Relaxed structures from a DFT study of an As dangling bond (backed by two Ga and one In) near the interface of Al2O3 on In0.5Ga0.5As(110)

They can include metastable forms and reference structures, such as a clean host or a free molecule. Learned potentials proposed many of the starting structures, and made any amorphous part.

A periodic cell (Al60As54Ga30H3In24O90, charge -1), relaxed in r2SCAN:
261
Lattice="11.849 0 0 0 12.4576 0 0.4713 -0.3127 30.4117" pbc="T T T"
As 1.645 4.098 0.157
As 1.619 8.196 0.204
As 7.357 8.256 0.195
As 1.621 12.388 0.323
As 7.809 4.134 0.436
Ga 3.09 6.159 0.497
Ga 9.07 1.89 0.643
Ga 8.893 6.446 0.67
Ga 8.935 10.03 0.73
Ga 2.735 10.259 0.821
As 7.72 12.273 0.808
Ga 2.747 2.053 0.854
H 8.525 12.288 2.092
In 0.223 4.107 2.369
In 6.116 4.144 2.508
In 0.272 8.198 2.454
In 6.061 8.193 2.483
In 0.174 12.334 2.515
As 10.483 2.008 2.636
As 4.448 2.098 2.622
As 4.434 6.146 2.594
As 10.433 6.178 2.572
As 4.405 10.235 2.62
As 10.443 10.223 2.653
In 5.839 12.381 2.708
As 1.692 4.101 4.594
As 7.66 4.084 4.637
As 1.738 8.201 4.64
As 7.634 8.219 4.605
As 1.73 12.382 4.647
Ga 3.067 2.038 4.704
Ga 9.005 1.999 4.66
Ga 3.127 6.137 4.676
Ga 9.037 6.163 4.651
Ga 3.07 10.289 4.706
Ga 8.995 10.293 4.671
As 7.603 12.381 4.682
In 0.124 -0.066 6.72
As 10.362 2 6.738
In 0.114 4.079 6.692
In 6.069 4.078 6.743
As 10.364 6.152 6.742
In 0.112 8.227 6.697
In 6.058 8.217 6.713
As 4.463 10.302 6.739
As 10.368 10.314 6.724
In 6.045 -0.062 6.794
As 4.442 2.015 6.77
As 4.458 6.142 6.75
As 1.71 -0.067 8.807
Ga 3.064 2.021 8.844
Ga 9.015 2.01 8.835
As 1.689 4.086 8.8
As 7.643 4.077 8.848
Ga 3.067 6.157 8.798
Ga 9.012 6.155 8.835
As 1.7 8.236 8.785
As 7.653 8.233 8.799
Ga 3.075 10.309 8.786
Ga 9.012 10.318 8.798
As 7.645 -0.063 8.86
As 4.449 6.151 10.843
As 4.465 10.309 10.816
In 11.969 -0.059 10.901
In 6.025 -0.045 10.936
As 4.422 2.016 10.926
As 10.357 2.015 10.921
In 6.045 4.076 10.948
In 11.972 4.076 10.917
As 10.369 6.155 10.92
In 6.046 8.221 10.879
In 11.969 8.24 10.889
As 10.357 10.319 10.862
Ga 3.112 6.154 12.912
As 1.743 8.235 12.943
Ga 3.138 10.309 12.887
Ga 8.9 10.35 12.869
As 1.743 -0.096 12.964
As 7.577 -0.014 13.035
Ga 3.105 1.998 13.047
Ga 8.973 2.031 13.007
As 1.751 4.082 12.981
Ga 8.983 6.159 12.998
As 7.606 8.222 12.979
As 7.591 4.104 13.075
In 11.834 -0.116 14.916
As 10.239 10.287 14.88
As 4.571 10.376 14.883
As 10.442 2.048 15.006
As 4.385 6.137 15.021
In 11.904 8.312 14.969
In 12.024 4.107 15.073
As 10.386 6.154 15.051
In 5.994 8.197 15.076
As 4.455 2.01 15.173
In 6.209 -0.011 15.33
In 6.05 4.064 15.256
Ga 2.606 6.514 16.708
Ga 3.021 10.334 16.75
As 1.643 -0.055 16.916
Ga 8.876 10.247 16.943
Ga 2.822 2.077 17.053
Ga 8.967 5.971 17.08
As 7.824 3.818 17.249
As 7.538 8.042 17.214
As 1.357 8.531 17.157
Ga 9.557 1.819 17.327
As 1.498 4.302 17.336
As 7.805 -0.02 17.436
H 3.995 10.442 17.998
O 10.276 9.973 18.303
O 3.551 6.723 18.357
O 10.814 2.838 18.46
O 3.41 1.503 18.887
O 4.866 4.112 18.879
O 9.964 5.543 18.892
O 10.49 0.489 18.996
Al 11.349 4.453 19.104
Al 10.953 11.334 19.204
Al 2.118 0.177 19.276
Al 6.566 3.931 19.321
Al 3.726 5.299 19.35
Al 3.862 7.829 19.683
Al 6.998 8.38 19.688
O 5.138 9.031 19.652
Al 9.687 9.087 19.747
O 7.984 9.834 19.738
O 0.773 11.179 19.7
Al 11.195 1.815 19.945
O 8.725 7.627 19.91
Al 4.106 2.757 19.968
O 6.25 11.63 20.049
O 6.008 2.383 20.056
O 2.777 4.098 20.231
O 3.186 11.319 20.25
O 1.123 1.368 20.259
Al 8.923 5.978 20.265
Al 4.851 10.66 20.311
O 7.251 5.258 20.416
O 0.706 5.725 20.418
O 2.284 8.383 20.392
O 4.489 6.408 20.542
Al 1.87 10.135 20.531
Al 6.384 0.804 20.608
O 11.015 3.61 20.743
O 11.244 8.541 20.673
O 10.033 10.749 20.758
Al 8.042 11.211 20.759
Al 0.761 7.413 20.916
O 8.098 0.555 21.024
O 6.628 7.828 21.419
Al 1.647 4.609 21.489
O 3.588 2.15 21.615
Al 5.89 6.015 21.597
O 10.694 1.177 21.661
Al 1.911 1.786 21.777
O 9.78 5.912 21.876
Al 11.142 9.962 21.97
O 5.467 0.673 22.055
O 5.284 4.255 22.085
O 1.149 9.993 22.137
O 5.001 10.318 22.101
Al 9.036 1.404 22.201
Al 10.262 4.201 22.233
O 7.712 10.48 22.392
O 1.176 3.181 22.532
Al 6.406 9.216 22.512
O 8.823 3.14 22.596
O 2.537 5.468 22.738
O 0.52 7.123 22.723
O 1.441 0.494 22.925
Al 4.938 2.333 22.893
Al 11.505 0.425 23.035
Al 10.576 7.163 22.998
Al 4.862 11.832 23.149
O 5.164 6.521 23.164
O 10.371 8.897 23.18
O 11.016 11.257 23.295
Al 4.206 5.024 23.38
O 8.915 0.451 23.691
O 11.177 4.405 23.711
Al 1.951 9.715 23.689
O 2.88 8.225 23.802
O 6.499 2.148 23.942
Al 1.91 6.67 23.925
Al 7.944 11.391 23.928
O 4.14 0.836 24.057
Al 7.721 3.401 24.081
O 3.139 11.004 24.1
O 4.213 3.476 24.186
O 6.095 8.73 24.16
O 6.275 11.798 24.217
O 11.183 1.557 24.343
Al 0.498 2.974 24.306
Al 2.426 0.5 24.432
Al 4.512 7.628 24.374
O 7.148 4.888 24.621
O 10.106 6.715 24.626
Al 10.699 10.052 24.595
O 3.515 6.068 24.917
O 0.682 9.693 24.897
O 2.042 2.166 24.983
O 8.845 10.3 24.963
Al 6.098 0.861 25.183
Al 9.522 1.287 25.214
O 8.898 2.952 25.346
Al 11.225 5.336 25.262
O 0.872 6.425 25.411
Al 3.647 2.727 25.628
O 12.091 3.84 25.86
Al 6.523 8.522 25.883
Al 3.295 10.971 25.938
O 2.083 -0.202 26.04
O 7.748 0.556 25.962
O 7.51 7.049 26.114
O 4.805 8.142 26.114
Al 9.26 7.035 26.16
O 5.007 1.754 26.348
Al 6.881 5.328 26.262
O 4.883 11.295 26.338
O 10.76 10.304 26.375
Al 3.757 5.586 26.622
O 2.969 3.964 26.773
O 10.185 5.648 26.768
O 2.494 9.663 26.813
Al 0.643 9.931 26.762
Al 8.967 10.09 26.788
O 10.112 1.408 26.872
O 7.133 9.802 26.934
O 5.363 5.371 26.981
Al 8.996 3.043 27.149
Al 1.178 6.816 27.156
Al 1.299 3.666 27.27
O 9.45 8.367 27.299
O 7.728 4.294 27.476
O 2.898 6.934 27.458
Al 3.737 8.541 27.509
O 12.143 8.272 27.604
Al 7.905 0.335 27.717
Al 5.733 10.679 27.717
Al 1.764 0.321 27.774
O 0.94 1.97 27.831
O 0.497 11.46 27.948
O 0.728 5.27 27.965
O 9.067 11.466 27.973
Al 4.961 1.175 28.087
Al 11.084 1.845 28.247
O 6.273 -0.156 28.286
O 3.373 0.577 28.288
O 8.06 1.979 28.285
O 10.405 3.499 28.324
Al 10.842 5.206 28.354
O 4.739 9.505 28.533
Al 10.658 8.248 28.631
Al 6.955 3.303 28.842
Al 10.721 11.476 28.771
O 5.442 2.54 29.024
O 10.499 6.598 29.367
O 10.693 0.698 29.511
O 10.577 9.813 29.497
H 4.639 5.849 29.767

A periodic cell (Al60As54Ga30H3In24O90, charge +1), relaxed in r2SCAN:
261
Lattice="11.849 0 0 0 12.4576 0 0.4713 -0.3127 30.4117" pbc="T T T"
As 1.606 4.099 0.165
As 1.592 8.203 0.206
As 7.344 8.273 0.175
As 1.586 12.388 0.336
As 7.808 4.162 0.44
Ga 3.053 6.157 0.504
Ga 9.064 1.921 0.639
Ga 8.889 6.475 0.661
Ga 8.921 10.054 0.713
As 7.711 12.296 0.798
Ga 2.696 2.053 0.88
Ga 2.686 10.264 0.87
H 8.51 12.308 2.085
In 0.18 4.099 2.375
In 6.088 4.131 2.495
In 0.242 8.19 2.454
In 6.034 8.175 2.46
In 0.128 12.323 2.522
As 4.415 2.083 2.628
As 4.401 6.129 2.598
As 10.403 6.176 2.581
As 4.374 10.216 2.648
As 10.448 2 2.66
As 10.405 10.21 2.659
In 5.809 12.365 2.684
As 7.614 4.045 4.644
As 1.653 4.063 4.597
Ga 8.989 6.125 4.649
As 1.704 8.163 4.643
As 7.585 8.179 4.604
Ga 3.025 1.998 4.702
Ga 8.956 1.958 4.675
Ga 3.09 6.096 4.678
Ga 3.032 10.25 4.731
Ga 8.948 10.25 4.668
As 1.688 12.343 4.655
As 7.558 12.339 4.678
In 6.024 4.009 6.747
In 11.91 4.014 6.684
As 10.311 6.088 6.746
In 6.01 8.15 6.708
In 11.913 8.159 6.684
As 10.318 10.247 6.728
In 11.922 12.322 6.72
As 10.311 1.933 6.766
As 4.393 1.951 6.774
As 4.411 6.075 6.763
As 4.413 10.236 6.778
In 5.992 12.33 6.78
Ga 3.002 1.926 8.831
As 1.627 3.989 8.803
Ga 3.014 6.052 8.802
Ga 8.957 6.057 8.832
As 1.648 8.135 8.779
As 7.595 8.138 8.807
Ga 3.016 10.208 8.822
Ga 8.96 10.217 8.794
As 1.653 12.296 8.818
Ga 8.958 1.911 8.862
As 7.586 3.983 8.871
As 7.594 12.296 8.854
As 4.358 1.902 10.914
In 11.91 3.954 10.916
As 4.391 6.029 10.856
As 10.299 6.027 10.925
In 5.988 8.103 10.882
In 11.912 8.099 10.866
As 4.393 10.186 10.877
As 10.315 10.198 10.856
In 5.952 12.291 10.907
In 11.925 12.275 10.917
As 10.297 1.884 10.972
In 5.989 3.945 10.973
Ga 8.847 10.19 12.847
Ga 3.088 5.972 12.938
As 1.683 8.06 12.923
Ga 3.068 1.876 13.035
As 1.677 3.927 12.993
Ga 8.891 5.971 12.98
As 7.556 8.075 12.979
Ga 3.06 10.136 12.954
As 1.711 12.236 12.983
As 7.502 12.272 13.015
Ga 8.893 1.878 13.053
As 7.497 3.933 13.139
As 10.244 10.173 14.817
In 11.757 8.046 14.86
As 10.252 5.925 15.031
As 4.407 5.95 15.027
As 4.405 10.103 15.034
In 11.855 12.21 14.968
As 10.354 1.851 15.106
In 11.963 3.945 15.109
In 5.996 8.022 15.1
As 4.432 1.906 15.166
In 5.984 12.218 15.236
In 6.123 3.886 15.454
Ga 2.588 6.318 16.653
Ga 2.692 9.928 16.796
Ga 8.945 10.011 16.902
Ga 2.819 1.978 17.043
As 1.66 12.229 16.985
As 7.947 12.25 16.994
As 1.052 8.151 17.102
Ga 8.967 5.777 17.159
As 7.585 7.896 17.216
As 1.508 4.173 17.311
Ga 9.604 1.948 17.514
As 7.737 3.701 17.636
H 3.475 9.539 18.195
O 10.381 10.068 18.249
O 3.535 6.709 18.254
O 10.936 2.94 18.514
O 3.413 1.524 18.897
O 10.034 5.613 18.899
O 10.428 0.618 18.983
O 4.932 4.17 18.994
Al 11.014 11.463 19.143
Al 11.436 4.562 19.189
Al 2.147 0.209 19.322
Al 3.825 5.426 19.41
Al 3.888 8.05 19.371
O 5.289 9.168 19.525
Al 7.095 8.532 19.618
O 8.098 9.985 19.615
Al 9.809 9.205 19.715
O 0.798 11.277 19.773
O 8.839 7.777 19.884
O 6.319 11.721 19.932
Al 11.216 1.921 20
Al 4.066 2.809 19.967
Al 6.388 4.088 20.026
O 2.801 4.195 20.218
O 3.26 11.334 20.172
O 1.137 1.433 20.276
O 5.927 2.386 20.295
Al 9.032 6.137 20.269
O 2.311 8.44 20.283
Al 4.947 10.723 20.308
O 0.709 5.763 20.374
O 4.575 6.706 20.398
O 7.374 5.523 20.478
Al 1.929 10.172 20.51
O 11.348 8.648 20.634
Al 6.353 0.794 20.712
O 10.11 10.849 20.723
Al 8.16 11.286 20.739
O 11 3.681 20.796
Al 0.831 7.474 20.856
O 8.088 0.623 21.06
O 6.753 8.024 21.363
Al 1.678 4.687 21.485
Al 5.96 6.377 21.493
O 3.589 2.212 21.641
O 10.699 1.239 21.668
O 5.43 4.574 21.707
Al 1.906 1.865 21.799
O 9.855 6.016 21.883
Al 11.24 10.045 21.941
O 5.307 0.484 22.038
O 1.249 10.045 22.135
O 5.046 10.282 22.061
Al 9.042 1.48 22.221
Al 10.227 4.286 22.269
O 7.797 10.568 22.354
O 1.186 3.275 22.528
Al 6.504 9.316 22.515
O 8.784 3.208 22.61
O 2.661 5.522 22.671
O 0.613 7.141 22.673
O 1.459 0.57 22.948
Al 11.512 0.494 23.049
Al 4.871 2.044 22.957
Al 10.678 7.232 22.998
O 5.244 6.636 23.095
O 10.468 8.962 23.135
Al 4.38 5.071 23.197
Al 4.805 11.682 23.212
O 11.079 11.315 23.276
O 8.973 0.502 23.695
O 11.171 4.468 23.729
Al 2.016 9.725 23.695
O 2.944 8.246 23.785
O 6.49 2.026 23.873
Al 2.02 6.685 23.896
Al 7.994 11.449 23.929
O 4.327 3.494 23.989
O 4.131 0.801 24.112
Al 7.632 3.364 24.103
O 6.182 8.787 24.14
O 3.261 10.955 24.11
O 6.295 11.748 24.172
Al 0.505 3.07 24.301
Al 4.581 7.684 24.346
O 11.218 1.632 24.355
Al 2.396 0.642 24.469
O 6.968 4.822 24.638
O 10.184 6.81 24.627
Al 10.756 10.099 24.569
O 2.111 2.315 24.943
O 3.64 6.097 24.87
O 0.738 9.741 24.886
O 8.9 10.33 24.928
Al 9.541 1.341 25.223
Al 6.036 0.726 25.261
O 8.857 2.98 25.343
Al 11.281 5.417 25.266
O 0.958 6.469 25.379
Al 3.742 2.89 25.541
O 7.756 0.529 25.947
O 12.128 3.911 25.86
Al 6.592 8.577 25.863
Al 3.368 11.087 25.943
O 2.103 -0.131 26.017
O 7.567 7.084 26.053
O 4.859 8.238 26.075
Al 9.316 7.108 26.156
O 5.03 1.867 26.314
Al 6.891 5.383 26.269
O 10.809 10.377 26.344
O 4.966 11.553 26.293
Al 3.824 5.692 26.601
O 3.031 4.069 26.715
Al 0.689 10.006 26.745
O 10.241 5.721 26.76
O 2.558 9.776 26.798
Al 9.021 10.165 26.764
O 10.129 1.48 26.873
O 7.171 9.891 26.89
Al 9.021 3.119 27.146
O 5.411 5.511 27.057
Al 1.227 6.886 27.133
Al 1.366 3.737 27.248
O 9.486 8.442 27.292
O 2.944 7.034 27.417
O 7.768 4.379 27.473
Al 3.787 8.629 27.467
O 12.187 8.343 27.578
Al 7.953 0.403 27.715
Al 5.795 10.8 27.67
Al 1.79 0.387 27.777
O 0.977 2.037 27.803
O 0.787 5.34 27.949
O 0.527 11.527 27.939
O 9.114 11.528 27.966
Al 4.975 1.274 28.069
Al 11.119 1.92 28.245
O 6.313 -0.055 28.285
O 3.408 0.611 28.275
O 8.072 2.055 28.257
O 10.435 3.571 28.316
Al 10.898 5.273 28.349
O 4.781 9.635 28.445
Al 10.704 8.31 28.624
Al 6.972 3.383 28.828
Al 10.758 11.538 28.786
O 5.448 2.644 28.994
O 10.532 6.66 29.359
O 10.715 0.769 29.507
O 10.604 9.868 29.5
H 4.6 5.853 29.775

A periodic cell (Al60As54Ga30H3In24O90, charge +2, net moment 1 μB), relaxed in r2SCAN:
261
Lattice="11.849 0 0 0 12.4576 0 0.4713 -0.3127 30.4117" pbc="T T T"
As 1.624 4.062 0.177
As 7.359 8.261 0.175
As 1.688 8.157 0.298
As 1.605 12.361 0.348
As 7.823 4.148 0.432
Ga 3.115 6.052 0.5
Ga 9.087 1.904 0.621
Ga 8.905 6.46 0.649
Ga 8.932 10.049 0.701
As 7.728 12.286 0.8
Ga 2.729 2.018 0.873
Ga 2.73 10.263 0.873
H 8.526 12.306 2.089
In 0.2 4.084 2.384
In 6.12 4.109 2.485
In 0.238 8.177 2.477
In 6.059 8.164 2.456
In 0.148 12.312 2.532
As 4.438 2.074 2.632
As 4.428 6.12 2.613
As 10.412 6.16 2.579
As 10.461 1.991 2.654
As 4.403 10.208 2.667
As 10.415 10.207 2.657
In 5.837 12.356 2.69
As 7.626 4.038 4.649
As 1.663 4.053 4.607
Ga 9.003 6.111 4.646
As 7.598 8.173 4.611
Ga 8.976 1.946 4.67
Ga 3.046 1.989 4.707
Ga 3.097 6.079 4.679
As 1.717 8.158 4.662
Ga 3.041 10.246 4.736
Ga 8.963 10.24 4.667
As 1.701 12.341 4.669
As 7.575 12.333 4.689
In 11.922 4.012 6.696
As 10.317 6.09 6.748
In 6.016 8.151 6.709
In 11.915 8.161 6.697
As 10.326 10.253 6.729
In 11.931 12.328 6.729
As 10.315 1.94 6.769
As 4.405 1.955 6.782
In 6.035 4.009 6.752
As 4.419 6.078 6.763
As 4.424 10.243 6.782
In 6.006 12.332 6.788
Ga 3.014 1.927 8.843
As 1.632 3.994 8.813
Ga 3.019 6.053 8.803
Ga 8.958 6.058 8.834
As 1.656 8.142 8.787
As 7.599 8.146 8.807
Ga 3.02 10.216 8.823
Ga 8.962 10.223 8.791
As 1.656 12.306 8.827
Ga 8.965 1.913 8.869
As 7.59 3.986 8.876
As 7.597 12.303 8.866
As 4.403 6.035 10.848
As 4.367 1.907 10.925
In 11.91 3.961 10.926
As 10.295 6.039 10.926
In 5.989 8.11 10.886
In 11.905 8.113 10.868
As 4.399 10.2 10.875
As 10.312 10.214 10.853
In 5.968 12.297 10.927
In 11.924 12.29 10.924
As 10.29 1.898 10.982
In 5.996 3.949 10.982
Ga 8.847 10.206 12.845
Ga 3.096 5.979 12.931
As 1.696 8.062 12.909
Ga 3.066 1.884 13.045
As 1.681 3.943 12.992
Ga 8.886 5.973 12.987
As 7.555 8.091 12.979
Ga 3.053 10.148 12.951
As 1.705 12.248 12.987
As 7.495 12.283 13.049
Ga 8.896 1.879 13.075
As 7.497 3.94 13.144
In 11.753 8.043 14.83
As 10.254 10.159 14.805
As 10.251 5.927 15.028
As 4.411 5.959 15.018
As 4.398 10.113 15.023
In 11.843 12.209 14.976
As 10.361 1.871 15.117
In 11.97 3.945 15.105
In 5.996 8.029 15.109
As 4.43 1.912 15.165
In 5.975 12.222 15.258
In 6.122 3.891 15.464
Ga 2.591 6.314 16.65
Ga 2.69 9.935 16.789
Ga 8.951 10.033 16.88
Ga 2.821 1.997 17.044
As 1.678 12.242 16.962
As 1.059 8.156 17.067
As 7.894 12.256 17.069
Ga 8.958 5.789 17.16
As 7.589 7.916 17.209
As 1.506 4.179 17.307
Ga 9.603 1.962 17.508
As 7.735 3.712 17.634
H 3.469 9.556 18.185
O 10.373 10.074 18.245
O 3.528 6.713 18.253
O 10.936 2.952 18.509
O 3.408 1.53 18.89
O 10.027 5.622 18.895
O 10.431 0.627 18.97
O 4.925 4.174 18.989
Al 10.997 11.467 19.149
Al 11.426 4.57 19.192
Al 2.142 0.212 19.314
Al 3.817 5.427 19.409
Al 3.878 8.048 19.376
O 5.274 9.169 19.523
Al 7.085 8.536 19.614
O 8.089 9.988 19.614
Al 9.797 9.208 19.708
O 0.793 11.283 19.748
O 8.826 7.779 19.875
O 6.31 11.716 19.945
Al 11.213 1.926 19.993
Al 4.061 2.812 19.965
Al 6.38 4.091 20.022
O 2.792 4.196 20.214
O 3.25 11.338 20.171
O 1.133 1.436 20.268
O 5.92 2.388 20.287
Al 9.022 6.142 20.266
O 2.297 8.445 20.273
Al 4.935 10.722 20.312
O 0.701 5.767 20.37
O 4.562 6.706 20.401
O 7.366 5.525 20.476
Al 1.915 10.179 20.5
O 11.334 8.649 20.633
Al 6.346 0.798 20.709
O 10.102 10.853 20.721
Al 8.142 11.288 20.739
O 10.993 3.685 20.794
Al 0.82 7.478 20.856
O 8.081 0.626 21.056
O 6.742 8.027 21.359
Al 1.67 4.689 21.482
Al 5.953 6.378 21.491
O 3.585 2.213 21.637
O 10.694 1.24 21.661
O 5.42 4.574 21.703
Al 1.901 1.866 21.791
O 9.846 6.02 21.878
Al 11.225 10.046 21.942
O 5.306 0.49 22.041
O 1.235 10.05 22.127
O 5.037 10.284 22.065
Al 9.037 1.482 22.215
Al 10.217 4.29 22.264
O 7.789 10.569 22.356
O 1.181 3.275 22.523
Al 6.496 9.317 22.514
O 8.778 3.21 22.608
O 2.652 5.524 22.669
O 0.604 7.146 22.672
O 1.454 0.572 22.941
Al 11.507 0.495 23.042
Al 4.866 2.049 22.952
Al 10.668 7.236 22.993
O 5.238 6.635 23.093
O 10.459 8.964 23.141
Al 4.37 5.072 23.189
Al 4.802 11.687 23.21
O 11.072 11.317 23.279
O 8.965 0.505 23.692
O 11.166 4.471 23.72
Al 2.005 9.729 23.685
O 2.936 8.251 23.781
O 6.485 2.033 23.875
Al 2.013 6.689 23.893
Al 7.987 11.451 23.928
O 4.32 3.497 23.986
O 4.128 0.807 24.112
Al 7.63 3.368 24.1
O 6.177 8.786 24.139
O 3.249 10.961 24.102
O 6.287 11.751 24.179
O 11.212 1.633 24.348
Al 0.498 3.071 24.289
Al 4.574 7.686 24.341
Al 2.392 0.642 24.46
O 6.965 4.822 24.641
O 10.174 6.807 24.622
Al 10.752 10.104 24.573
O 2.102 2.314 24.944
O 3.63 6.103 24.869
O 0.734 9.745 24.887
O 8.899 10.339 24.934
Al 9.54 1.343 25.215
Al 6.038 0.741 25.252
O 8.854 2.982 25.342
Al 11.272 5.418 25.256
O 0.949 6.471 25.378
Al 3.738 2.886 25.534
O 7.75 0.533 25.947
O 12.117 3.912 25.85
Al 6.585 8.575 25.861
Al 3.359 11.078 25.932
O 2.101 -0.131 26.011
O 7.559 7.082 26.056
Al 9.307 7.104 26.149
O 4.853 8.237 26.073
O 5.024 1.864 26.317
Al 6.883 5.381 26.271
O 4.951 11.539 26.303
O 10.808 10.369 26.357
Al 3.821 5.693 26.596
O 3.03 4.068 26.708
Al 0.69 10.001 26.746
O 10.239 5.724 26.758
O 2.553 9.772 26.799
Al 9.012 10.162 26.764
O 10.127 1.475 26.868
O 7.164 9.885 26.894
Al 9.015 3.113 27.143
O 5.405 5.511 27.064
Al 1.225 6.878 27.128
Al 1.363 3.734 27.223
O 9.479 8.436 27.289
O 2.94 7.031 27.426
O 7.761 4.372 27.475
Al 3.785 8.626 27.463
O 12.196 8.336 27.6
Al 7.941 0.397 27.711
Al 5.783 10.791 27.674
Al 1.789 0.394 27.753
O 0.975 2.042 27.799
O 0.789 5.329 27.949
O 0.532 11.532 27.942
O 9.107 11.525 27.968
Al 4.967 1.268 28.068
Al 11.117 1.919 28.234
O 6.304 -0.063 28.288
O 3.393 0.621 28.292
O 8.071 2.047 28.259
O 10.429 3.568 28.315
Al 10.898 5.267 28.34
O 4.773 9.624 28.459
Al 10.694 8.305 28.614
Al 6.968 3.371 28.824
Al 10.756 11.534 28.769
O 5.446 2.631 29.005
O 10.541 6.654 29.361
O 10.721 0.767 29.503
O 10.607 9.863 29.497
H 4.645 5.798 29.764
